Relaxed structures: amorphous SiO2/HfO2 with an oxide layer of 50% C and 50% Ga

Each slab has the added oxide between SiO2 below and HfO2 above. Learned potentials melted, quenched and relaxed it. DFT then relaxed only its middle, for up to 12 steps.

A slab (C4Ga4Hf24O110Si24), relaxed in r2SCAN:
166
Lattice="10.5 0 0 0 10.5 0 0 0 29" pbc="T T F"
O 3.696 0.195 5.055
O 1.957 2.213 5.093
O 0.95 10.071 5.142
O 6.264 9.827 5.256
O 7.103 7.134 5.429
O 8.821 9.131 5.439
Si 2.177 0.62 5.516
O 6.562 4.452 5.523
O 9.173 5.46 5.519
O 1.336 4.87 5.609
O 0.394 7.495 5.77
Si 5.102 0.3 5.912
O 3.919 3.954 5.868
Si 7.304 8.705 5.884
Si 10.387 9.056 5.926
O 5.554 1.892 6.032
Si 2.313 3.588 5.959
Si 7.601 5.665 5.966
Si 0.138 5.901 6.12
Si 5.445 3.518 6.326
O 2.238 0.575 7.124
O 4.855 10.169 7.396
O 2.057 3.175 7.507
O 6.982 8.707 7.497
O 10.259 9.547 7.469
O 7.612 5.646 7.588
O 0.058 5.784 7.735
O 5.776 3.847 7.916
Si 1.889 1.726 8.191
O 4.657 7.613 8.301
Si 5.565 8.991 8.262
O 0.335 1.472 8.588
Si 6.919 4.729 8.72
O 2.107 7.071 8.773
Si 10.296 10.442 8.798
Si 0.82 6.12 9.103
O 2.97 1.512 9.337
Si 3.598 7.027 9.407
O 7.893 3.679 9.463
O 8.884 0.15 9.576
O 5.835 9.559 9.741
O 1.367 4.749 9.806
O 6.385 5.774 9.845
O 0.857 9.783 9.899
O 3.776 5.52 10.03
O 10.302 6.906 10.099
O 3.705 7.952 10.74
Si 2.627 4.677 10.841
Si 3.274 1.66 10.901
Si 8.338 3.696 11.034
Si 8.725 0.635 11.133
O 4.742 1.051 11.185
O 3.219 3.229 11.221
O 9.557 4.72 11.22
Si 5.776 10.3 11.176
O 8.807 2.221 11.405
Si 6.713 5.896 11.439
Si 9.592 6.328 11.446
Si 1.002 10.18 11.469
O 7.262 0.209 11.624
O 8.047 6.825 11.589
O 2.076 0.874 11.68
O 7.089 4.362 11.89
O 9.986 10.486 11.951
Si 4.497 7.861 12.147
O 2.164 5.327 12.241
O 5.46 6.567 12.23
O 5.278 9.251 12.291
O 1.636 8.951 12.413
O 10.488 6.675 12.742
Si 1.016 5.541 13.393
O 3.368 7.955 13.365
C 2.521 8.952 13.402
O 0.043 4.316 13.793
O 7.462 8.446 13.825
O 2.507 9.811 14.281
O 10.256 1.174 14.462
O 4.176 1.414 14.747
C 8.157 8.33 14.732
O 1.704 6.011 14.767
O 3.372 3.483 14.863
C 0.642 1.163 15.184
C 4.25 2.619 15.185
O 7.975 5.585 15.189
Hf 9.701 4.578 15.608
O 8.895 8.261 15.639
O 4.98 8.824 15.777
Ga 4.002 10.279 15.769
O 1.564 1.154 15.888
O 5.268 2.952 15.952
O 8.47 3.118 16.041
Ga 2.473 4.817 15.976
O 5.024 5.888 16.173
Hf 6.607 4.748 16.282
O 0.946 3.767 16.44
O 9.822 5.81 17.312
O 3.736 0.591 17.397
Hf 5.053 7.601 17.357
O 2.622 5.871 17.471
O 6.654 0.872 17.611
O 10.139 0.888 17.604
O 3.148 8.457 17.649
O 6.907 8.519 17.578
Hf 8.374 2.001 17.776
O 3.166 3.166 17.765
O 10.459 8.343 17.811
O 6.949 5.976 17.855
Hf 8.579 7.446 17.966
Hf 5.012 2.232 18.113
Hf 1.171 2.424 18.054
O 6.815 3.468 18.077
Ga 1.634 7.576 18.188
O 9.743 3.266 18.567
Hf 3.329 9.982 19.143
Hf 6.773 9.997 19.128
Hf 3.188 4.821 19.159
Hf 10.301 5.067 19.182
O 5.051 8.938 19.215
Hf 10.35 10.009 19.158
Ga 6.279 4.972 19.354
O 8.567 8.984 19.366
O 1.547 1.024 19.489
O 4.872 3.698 19.531
O 1.445 3.806 19.488
O 4.819 6.253 19.451
O 8.384 1.034 19.613
O 1.44 6.323 19.596
O 8.694 6.281 19.648
O 1.576 9.025 19.552
O 4.946 0.968 19.651
O 3.223 5.126 21.26
O 6.725 5.125 21.256
O 10.22 5.124 21.259
O 3.215 10.375 21.259
O 6.72 10.375 21.26
O 10.219 10.374 21.261
O 3.224 2.402 21.46
O 6.726 2.404 21.457
O 10.223 2.403 21.458
O 3.223 7.654 21.454
O 6.722 7.653 21.451
O 10.223 7.652 21.454
Hf 1.472 1.291 21.745
Hf 4.975 1.292 21.744
Hf 8.473 1.29 21.746
Hf 1.473 6.542 21.741
Hf 4.972 6.541 21.739
Hf 8.473 6.541 21.739
Hf 3.224 3.877 22.846
Hf 6.726 3.88 22.844
Hf 10.223 3.877 22.846
Hf 3.221 9.128 22.844
Hf 6.721 9.125 22.843
Hf 10.221 9.127 22.844
O 1.474 5.172 23.214
O 4.975 5.173 23.213
O 8.473 5.176 23.217
O 1.47 10.422 23.218
O 4.97 10.423 23.216
O 8.471 10.423 23.221
O 1.472 2.73 23.274
O 4.976 2.733 23.27
O 8.474 2.734 23.271
O 1.472 7.981 23.266
O 4.973 7.981 23.267
O 8.47 7.982 23.263

A slab (C4Ga4Hf24O110Si24), relaxed in r2SCAN:
166
Lattice="10.5 0 0 0 10.5 0 0 0 30" pbc="T T F"
O 8.274 3.358 5.432
O 6.327 1.685 5.513
O 5.627 4.313 5.747
O 10.084 5.055 5.841
O 4.597 10.316 5.873
O 1.891 0.118 5.972
Si 6.782 3.162 6.004
O 0.167 2.249 6.147
Si 9.652 3.538 6.288
O 1.067 7.062 6.294
O 9.02 7.674 6.314
O 9.786 10.264 6.273
Si 5.993 0.391 6.441
O 7.184 9.766 6.376
O 3.271 8.268 6.513
O 3.303 5.57 6.589
Si 3.222 9.884 6.594
Si 0.534 0.724 6.676
Si 10.114 6.482 6.652
Si 8.67 9.215 6.804
Si 4.653 4.762 7.013
Si 2.508 6.942 7.006
O 6.888 3.154 7.632
O 4.352 3.371 7.85
O 9.363 3.619 7.871
O 5.704 0.952 7.965
O 5.41 5.811 7.979
O 3.261 10.345 8.146
O 9.987 6.098 8.244
O 0.81 0.624 8.305
Si 5.638 2.513 8.438
O 8.748 9.251 8.426
O 2.224 7.022 8.598
Si 9.175 4.836 8.91
O 6.569 7.898 8.923
Si 2.168 0.381 9.195
O 7.698 5.417 9.174
Si 6.348 6.304 9.179
Si 7.706 8.867 9.575
O 2.517 1.76 9.972
O 5.783 2.803 10.004
O 9.89 4.313 10.246
Si 2.09 6.826 10.179
O 7.176 10.259 10.206
O 2.264 9.807 10.427
O 1.921 5.239 10.51
O 5.62 6.083 10.606
O 3.444 7.552 10.7
O 8.333 7.967 10.768
O 0.857 7.474 11.065
Si 0.643 4.503 11.233
O 4.852 9.881 11.169
Si 3.462 9.076 11.264
Si 2.502 2.191 11.536
Si 5.518 2.824 11.611
Si 6.346 10.386 11.597
O 1.213 3.114 11.8
O 3.922 2.846 11.87
O 6.232 1.431 12.105
Si 5.722 5.832 12.204
O 6.007 4.212 12.33
Si 7.982 7.955 12.358
O 0.063 5.385 12.457
Si 0.339 6.984 12.544
O 7.12 9.348 12.621
O 0.395 10.465 12.616
O 2.418 1.002 12.678
O 7.004 6.699 12.736
O 3.283 8.835 12.866
O 4.366 6.345 13.015
O 9.474 7.726 13.013
C 1.365 0.324 13.214
O 1.62 7.006 13.603
Si 3.258 7.406 13.639
O 1.586 0.082 14.488
O 5.359 1.266 14.821
O 7.837 8.242 15.095
O 3.403 7.588 15.231
O 2.461 2.89 15.271
Ga 2.721 1.134 15.457
C 5.373 1.075 16.019
O 7.506 3.547 15.992
C 7.332 8.533 16.089
O 9.041 0.421 16.291
O 0.389 8.466 16.319
Hf 1.808 7.125 16.374
O 6.837 5.635 16.543
O 0.3 5.674 16.541
O 4.183 0.822 16.626
O 10.245 2.961 16.63
Hf 1.473 3.8 16.636
Ga 8.649 2.14 16.651
C 7.486 4.578 16.707
O 6.404 1.057 16.81
O 1.83 0.615 17.117
O 2.769 5.397 17.069
O 6.827 8.784 17.111
Hf 0.08 10.156 17.133
O 8.201 4.583 17.881
Ga 9.771 5.751 18.018
O 2.041 2.925 18.378
O 2.124 7.531 18.363
O 8.263 2.021 18.524
O 5.104 4.909 18.559
Ga 3.558 6.082 18.608
O 8.613 7.073 18.567
O 5.027 7.362 18.641
Hf 3.173 1.133 18.659
O 4.967 2.31 18.703
Hf 6.697 6.113 18.794
Hf 6.511 1 18.917
O 10.118 9.522 18.999
O 4.74 10.342 19.171
O 10.31 4.688 19.44
O 2.093 10.405 19.738
O 7.147 9.82 19.829
Hf 8.62 3.355 20.011
Hf 8.71 8.515 20.026
Hf 1.576 8.586 20.047
Hf 4.982 3.676 20.117
O 3.102 4.978 20.101
Hf 5.199 8.687 20.119
Hf 1.529 3.66 20.174
O 7.003 4.698 20.191
O 6.855 7.406 20.523
O 6.79 2.201 20.595
O 3.25 2.352 20.583
O 10.343 2.433 20.634
O 3.385 7.838 20.65
O 10.396 7.551 20.663
O 1.597 3.472 22.247
O 5.098 3.476 22.249
O 8.589 3.477 22.25
O 1.597 8.721 22.243
O 5.098 8.725 22.244
O 8.588 8.725 22.244
O 1.6 0.946 22.438
O 5.102 0.948 22.444
O 8.599 0.949 22.442
O 1.599 6.195 22.44
O 5.099 6.197 22.444
O 8.598 6.198 22.442
Hf 3.35 2.061 22.73
Hf 6.849 2.066 22.733
Hf 10.35 2.061 22.73
Hf 3.351 7.31 22.727
Hf 6.849 7.315 22.73
Hf 10.35 7.309 22.726
Hf 1.599 4.724 23.83
Hf 5.1 4.726 23.834
Hf 8.598 4.727 23.833
Hf 1.6 9.974 23.826
Hf 5.1 9.975 23.829
Hf 8.598 9.976 23.828
O 3.349 3.43 24.203
O 6.847 3.432 24.211
O 10.348 3.431 24.201
O 3.349 8.68 24.198
O 6.848 8.681 24.206
O 10.347 8.68 24.195
O 3.349 0.621 24.256
O 6.851 0.623 24.256
O 10.351 0.621 24.255
O 3.349 5.873 24.257
O 6.851 5.874 24.258
O 10.35 5.873 24.256

A slab (C4Ga4Hf24O110Si24), relaxed in r2SCAN:
166
Lattice="10.5 0 0 0 10.5 0 0 0 30" pbc="T T F"
O 10.432 10.447 5.319
O 2.629 0.649 5.42
O 0.204 5.222 5.417
O 7.85 9.579 5.442
O 2.8 4.302 5.536
O 0.784 2.546 5.597
O 5.471 4.987 5.648
O 8.093 5.905 5.608
O 6.049 7.687 5.801
O 9.876 7.841 5.77
O 5.212 10.276 5.816
Si 1.084 0.961 5.9
Si 1.238 4.073 5.998
Si 9.383 9.387 6.012
O 4.524 2.376 6.132
Si 6.55 6.152 6.115
Si 9.622 6.257 6.117
Si 4.257 4.004 6.231
Si 6.425 9.243 6.2
Si 4.026 0.804 6.288
O 1.032 0.646 7.488
O 1.184 4.244 7.61
O 9.28 9.691 7.617
O 6.723 6.075 7.709
O 9.85 6.064 7.736
O 3.598 0.367 7.821
O 4.113 4.438 7.789
O 6.734 9.429 7.802
Si 2.177 0.593 8.61
Si 0.467 5.274 8.63
Si 8.024 10.09 8.565
O 7.815 1.216 8.656
O 5.628 2.714 8.935
Si 6.103 6.506 9.127
Si 4.69 4 9.226
O 1.625 6.212 9.246
O 4.801 7.514 9.274
O 1.269 9.991 9.542
Si 6.878 1.994 9.745
O 2.546 1.625 9.803
O 10.196 4.527 9.829
O 5.65 5.129 9.821
O 8.851 9.685 9.934
O 7.262 7.131 10.062
O 3.499 3.882 10.3
Si 10.433 9.453 10.314
O 0.172 7.882 10.549
O 7.583 3.214 10.566
O 6.526 0.681 10.66
Si 1.427 6.885 10.711
Si 4.351 7.902 10.816
Si 2.667 2.699 11.025
O 2.787 7.649 11.102
O 4.783 9.426 11.189
Si 0.163 4.356 11.382
O 1.18 3.12 11.467
Si 6.86 7.095 11.656
O 0.966 5.732 11.768
O 5.233 6.967 11.814
Si 6.187 10.036 11.782
O 10.442 10.144 11.835
Si 7.772 4.032 11.992
O 7.118 8.683 12.095
O 7.43 5.648 12.164
O 9.378 4.026 12.285
O 3.442 2.384 12.411
O 2.752 10.135 12.752
O 6.905 3.119 12.993
C 10.412 9.655 13.045
O 6.132 0.422 13.119
O 9.907 8.356 13.132
C 2.985 9.796 13.821
Si 6.411 1.843 13.899
Si 3.471 2.622 14.046
O 0.245 10.246 14.025
C 10.495 7.592 14.119
O 1.278 7.701 14.117
O 4.976 2.246 14.513
O 2.422 1.586 14.709
O 3.148 4.088 14.655
O 9.784 6.879 14.808
O 3.278 9.373 14.882
O 7.516 1.604 15.009
Ga 2.231 7.702 15.722
O 7.268 6.443 15.819
O 3.826 6.803 16.113
Ga 1.43 1.764 16.169
O 10.29 0.887 16.304
O 9.001 3.858 16.265
Hf 2.949 4.874 16.48
O 1.348 6.14 16.485
Hf 8.535 1.998 16.625
Hf 8.922 5.801 16.72
O 1.551 3.408 17.007
O 1.319 8.695 16.995
O 7.667 9.809 16.966
Hf 5.782 6.461 17.078
O 4.76 4.721 17.405
O 5.717 8.7 17.357
Ga 0.45 10.186 17.61
O 1.994 0.835 17.727
C 6.983 9.124 17.691
O 7.08 1.943 17.998
O 9.745 7.353 17.962
O 7.466 5.631 18.13
Hf 1.427 7.051 18.398
O 9.805 2.134 18.47
Ga 0.537 3.562 18.57
O 9.836 4.891 18.731
O 2.535 5.355 18.68
O 7.267 8.668 18.893
O 2.97 8.197 18.987
O 9.713 9.952 18.989
O 5.213 6.708 19.11
Hf 4.751 8.703 19.344
O 4.558 0.286 19.449
Hf 2.719 1.268 19.534
O 4.073 2.86 19.47
Hf 6.009 2.037 19.608
Hf 4.358 4.913 19.577
Hf 9.231 8.086 19.703
O 6.201 4.087 19.771
Hf 8.127 4.813 19.899
Hf 9.089 1.198 20.024
O 1.458 2.958 20.04
O 0.569 7.112 20.169
O 1.439 10.459 20.213
O 7.191 0.4 20.305
O 8.127 2.841 20.529
O 7.989 6.755 20.627
O 5.1 8.643 21.417
O 4.937 5.476 21.608
O 10.259 1.434 21.711
O 10.345 5.006 21.735
O 10.167 8.74 21.706
O 2.344 8.622 21.804
O 2.361 1.504 21.95
O 5.156 1.656 21.861
O 2.421 5.16 21.863
Hf 1.521 3.368 22.091
Hf 1.314 6.822 22.11
Hf 6.348 10.317 22.097
O 7.616 4.86 22.153
Hf 1.232 10.318 22.174
Hf 6.557 6.687 22.281
O 7.592 8.712 22.324
O 7.667 1.228 22.749
Hf 6.468 3.165 23.239
Hf 3.831 8.595 23.218
Hf 9.195 5.046 23.337
Hf 3.95 5.296 23.372
Hf 9.253 8.387 23.375
Hf 3.883 1.409 23.471
Hf 9.428 1.708 23.47
O 3.107 3.373 23.542
O 0.192 3.372 23.617
O 0.001 6.798 23.679
O 2.688 6.913 23.708
O 5.179 7.125 23.655
O 5.126 10.132 23.667
O 8.061 6.738 23.798
O 2.576 10.255 23.78
O 10.099 10.283 23.823
O 8.278 3.318 24.179
O 5.639 4.651 24.159
O 5.409 2.099 24.479

A slab (C4Ga4Hf24O110Si24), relaxed in r2SCAN:
166
Lattice="10.5 0 0 0 10.5 0 0 0 30" pbc="T T F"
O 8.019 7.15 5.487
O 6.321 9.27 5.593
O 5.318 6.712 5.739
O 8.17 0.663 5.943
O 4.869 4.063 5.88
O 5.598 1.404 6.115
O 0.346 6.641 6.135
Si 6.573 7.713 6.065
O 3.066 2.214 6.293
Si 6.651 0.181 6.38
O 2.818 5.676 6.386
O 0.367 1.914 6.531
Si 4.449 5.534 6.48
Si 9.285 6.987 6.526
Si 4.62 2.615 6.612
O 8.524 3.012 6.712
Si 9.27 1.555 6.808
O 1.88 10.378 6.858
Si 1.857 1.486 7.09
Si 1.638 6.504 7.136
O 9.398 8.479 7.178
O 8.886 5.684 7.408
O 2.342 7.92 7.456
O 6.735 7.722 7.685
Si 8.494 4.187 7.824
O 6.513 10.289 7.978
O 9.37 0.597 8.131
O 4.791 5.529 8.075
Si 1.972 9.331 8.091
O 4.869 2.918 8.214
Si 9.541 9.507 8.434
O 7.057 4.287 8.525
O 1.124 5.967 8.603
O 2.27 1.735 8.678
Si 6.81 8.898 8.795
O 9.59 3.572 8.852
Si 5.484 4.293 8.87
O 0.569 9.319 8.927
O 3.149 9.835 9.083
O 8.322 9.038 9.422
Si 2.88 0.729 9.852
O 5.688 8.688 9.923
Si 1.213 5.998 10.178
Si 9.983 3.816 10.427
O 5.248 4.619 10.44
O 4.358 0.884 10.557
O 1.539 7.489 10.639
O 2.438 5.074 10.7
O 10.29 5.404 10.693
O 0.859 3.081 10.891
O 1.795 0.591 11.01
O 6.352 2.349 11.326
O 8.774 3.353 11.366
Si 5.267 8.362 11.434
O 3.532 2.912 11.639
Si 2.159 3.748 11.604
Si 4.825 1.932 11.686
O 5.778 6.863 11.696
Si 5.466 5.306 11.911
O 3.629 8.559 11.871
Si 2.055 8.022 12.056
Si 7.465 3.127 12.241
Si 1.294 0.272 12.533
O 1.026 9.148 12.539
O 5.843 9.397 12.501
O 6.718 4.53 12.612
O 0.008 1.178 12.788
O 4.249 5.252 12.979
O 1.876 4.232 13.129
O 2.106 6.854 13.15
O 5.041 1.479 13.257
O 2.61 0.359 13.49
O 7.83 2.335 13.646
Si 2.783 5.467 13.673
O 8.813 7.54 13.68
Hf 4.342 9.94 13.705
C 8.444 8.61 13.926
O 8.054 9.679 14.164
Ga 9.622 1.613 14.335
Hf 6.103 1.856 15.017
O 4.037 8.45 14.971
O 10.427 3.077 15.205
O 10.385 0.286 15.292
O 2.824 5.633 15.271
O 5.255 0.115 15.463
O 7.158 5.122 15.499
O 7.904 1.419 16.003
Ga 2.881 7.286 15.957
O 4.987 2.953 16.053
C 0.596 2.869 16.291
O 1.876 2.969 16.281
C 7.453 5.545 16.528
O 2.08 8.916 16.506
O 9.525 8.243 16.785
Hf 0.238 9.755 16.829
Hf 4.098 9.583 16.893
C 7.906 0.919 17.197
O 10.469 2.576 17.368
Hf 3.571 3.074 17.526
O 3.93 7.472 17.475
O 7.735 5.975 17.577
O 8.912 0.302 17.689
O 3.589 0.842 17.657
O 6.896 1.026 17.947
O 0.355 6.058 18.075
O 4.295 4.837 18.181
O 0.96 0.288 18.432
Hf 9.366 7.458 18.59
O 5.097 9.38 18.639
O 1.947 3.579 18.983
Hf 0.621 2.055 19.313
O 4.422 2.543 19.308
O 7.861 8.644 19.311
Hf 4.135 7.53 19.438
O 0.154 8.559 19.433
O 6.909 3.92 19.513
Hf 4.244 0.49 19.663
Hf 0.954 5.215 19.652
Hf 7.845 10.494 19.716
O 9.985 3.641 19.907
Hf 5.075 4.392 19.887
O 3 9.142 19.924
Ga 1.292 9.786 20.065
Ga 8.42 4.489 20.211
O 2.644 6.319 20.232
O 5.648 6.414 20.232
O 9.559 0.983 20.299
O 2.334 1.129 20.346
O 9.44 6.104 20.282
O 6.111 0.815 20.383
O 0.832 5.013 21.944
O 4.328 5.014 21.947
O 7.837 5.017 21.946
O 0.827 10.264 21.939
O 4.337 10.265 21.94
O 7.832 10.266 21.939
O 0.836 2.292 22.127
O 4.331 2.293 22.132
O 7.833 2.292 22.133
O 0.833 7.538 22.137
O 4.332 7.54 22.134
O 7.831 7.541 22.135
Hf 2.582 1.175 22.418
Hf 6.082 1.175 22.421
Hf 9.584 1.173 22.419
Hf 2.582 6.421 22.429
Hf 6.081 6.425 22.426
Hf 9.582 6.422 22.429
Hf 0.835 3.757 23.525
Hf 4.331 3.757 23.527
Hf 7.835 3.757 23.526
Hf 0.832 9.008 23.524
Hf 4.333 9.009 23.523
Hf 7.832 9.012 23.524
O 6.082 2.611 23.948
O 9.586 2.608 23.946
O 2.578 5.048 23.903
O 6.082 5.051 23.897
O 9.587 5.05 23.904
O 2.58 10.299 23.886
O 6.084 10.304 23.895
O 9.581 10.302 23.894
O 2.582 2.605 23.953
O 2.584 7.858 23.955
O 6.081 7.861 23.953
O 9.58 7.86 23.952

A slab (C4Ga4Hf24O110Si24), relaxed in r2SCAN:
166
Lattice="10.5 0 0 0 10.5 0 0 0 30" pbc="T T F"
O 5.676 0.878 5.392
O 5.989 3.707 5.524
O 4.788 8.552 5.608
O 7.83 5.786 5.8
O 5.156 6.067 6.155
O -0.001 6.681 6.247
Si 5.198 10.013 6.211
Si 5.959 2.256 6.274
Si 6.423 5.077 6.3
O 2.629 6.923 6.287
Si 4.192 7.309 6.514
O 8.448 8.192 6.647
O 2.158 2.069 6.669
O 1.403 4.589 6.664
Si 8.938 6.659 6.654
O 8.978 0.225 6.882
O 7.445 2.252 6.897
O 3.774 10.405 6.88
Si 1.363 6.176 6.987
O 10.113 2.678 7.19
O 6.44 9.789 7.232
O 4.737 2.256 7.374
Si 1.163 3.161 7.35
Si 8.029 9.513 7.44
Si 3.377 1.341 7.464
Si 8.837 1.728 7.495
O 6.666 4.734 7.894
O 4.245 7.67 8.112
O 8.926 6.031 8.165
O 1.363 6.406 8.615
O 6.693 7.176 8.735
Si 7.486 5.762 8.848
O 1.645 3.34 8.906
O 2.813 1.052 8.961
O 8.643 1.626 9.102
O 8.263 9.516 9.051
Si 5.213 7.354 9.352
O 4.797 5.797 9.807
Si 2.487 2.392 9.925
Si 8.408 0.331 10.043
O 3.87 3.201 10.248
O 7.789 4.954 10.218
Si 1.278 6.136 10.173
O 10.367 5.43 10.433
Si 3.959 4.766 10.743
O 2.412 5.195 10.754
O 5.169 8.151 10.768
O 7.238 0.937 10.979
Si 9.147 4.585 10.999
O 1.428 7.496 11.058
O 9.514 10.336 11.133
O 1.602 2.187 11.284
O 9.596 3.052 11.273
O 7.481 8.8 11.533
O 6.145 3.018 12.079
Si 6.148 8.117 12.095
Si 8.845 9.319 12.237
Si 0.342 2.568 12.272
O 4.433 4.875 12.276
Si 6.854 1.616 12.383
O 9.83 8.076 12.423
O 8.928 5.238 12.485
Si 0.858 7.663 12.551
O 5.603 0.535 12.739
O 6.552 6.769 12.81
Si 5.223 3.8 13.194
O 0.035 1.387 13.297
O 0.505 3.86 13.292
O 1.869 8.708 13.351
O 5.367 8.938 13.363
O 0.811 6.336 13.466
O 7.83 1.819 13.634
Si 10.171 5.199 13.642
O 8.398 9.887 13.642
C 5.379 10.196 13.685
Ga 7.508 5.62 13.825
O 4.189 2.771 13.876
O 6.22 4.471 14.273
C 1.46 9.387 14.412
O 0.265 9.666 14.567
Hf 9.264 0.83 14.728
O 9.103 5.458 14.827
O 5.126 0.044 14.859
O 2.359 9.728 15.252
Ga 4.511 1.828 15.362
O 8.143 2.627 16.125
O 8.824 9.889 16.256
O 0.152 1.543 16.396
Ga 1.647 0.437 16.517
C 7.716 3.649 16.5
O 3.222 1.329 16.638
O 5.241 2.743 16.694
C 8.953 8.729 16.727
O 7.356 4.66 16.918
O 7.879 8.038 16.996
O 10.108 8.196 17.016
O 1.302 0.228 18.294
Hf 4.17 2.211 18.281
Hf 0.147 2.116 18.467
O 9.703 3.905 18.479
O 5.836 1.081 18.743
O 2.112 3.093 18.742
O 5.455 8.974 18.715
O 2.126 8.341 18.859
O 8.734 1.567 18.951
O 5.634 3.557 18.965
Hf 7.307 7.976 18.973
O 9.008 9.221 19.047
Hf 0.084 7.778 19.061
Hf 3.981 7.696 19.251
Ga 7.09 2.337 19.451
O 5.911 6.581 19.488
O 8.788 6.666 19.476
O 3.555 5.818 19.762
O 0.698 5.962 19.777
O 3.631 0.752 19.919
Hf 9.336 4.829 20.128
Hf 2.058 4.46 20.243
Hf 1.919 10.193 20.159
Hf 5.504 10.356 20.312
Hf 8.956 0.1 20.449
O 0.322 0.981 20.366
Hf 5.393 4.857 20.361
O 7.444 3.906 20.649
O 0.349 8.843 20.783
O 3.861 8.816 20.833
O 7.182 8.972 20.777
O 7.157 1.053 20.872
O 0.31 3.611 20.87
O 3.825 3.59 20.88
O 2.06 4.832 22.462
O 5.557 4.835 22.462
O 9.051 4.836 22.463
O 2.059 10.082 22.463
O 5.559 10.086 22.463
O 9.051 10.087 22.464
O 2.063 2.306 22.654
O 5.564 2.309 22.66
O 9.063 2.311 22.66
O 2.064 7.557 22.655
O 5.564 7.559 22.66
O 9.062 7.561 22.66
Hf 0.313 3.423 22.946
Hf 3.813 3.424 22.947
Hf 7.312 3.426 22.949
Hf 0.314 8.673 22.947
Hf 3.814 8.673 22.948
Hf 7.312 8.676 22.951
Hf 2.063 0.837 24.046
Hf 5.563 0.838 24.049
Hf 9.062 0.84 24.049
Hf 2.064 6.086 24.045
Hf 5.563 6.087 24.048
Hf 9.062 6.089 24.048
O 0.31 4.794 24.414
O 3.813 4.793 24.418
O 7.308 4.796 24.421
O 0.31 10.044 24.416
O 3.814 10.044 24.419
O 7.308 10.047 24.424
O 0.316 1.985 24.473
O 3.811 1.985 24.474
O 7.314 1.988 24.475
O 0.316 7.234 24.472
O 3.813 7.235 24.474
O 7.314 7.238 24.476
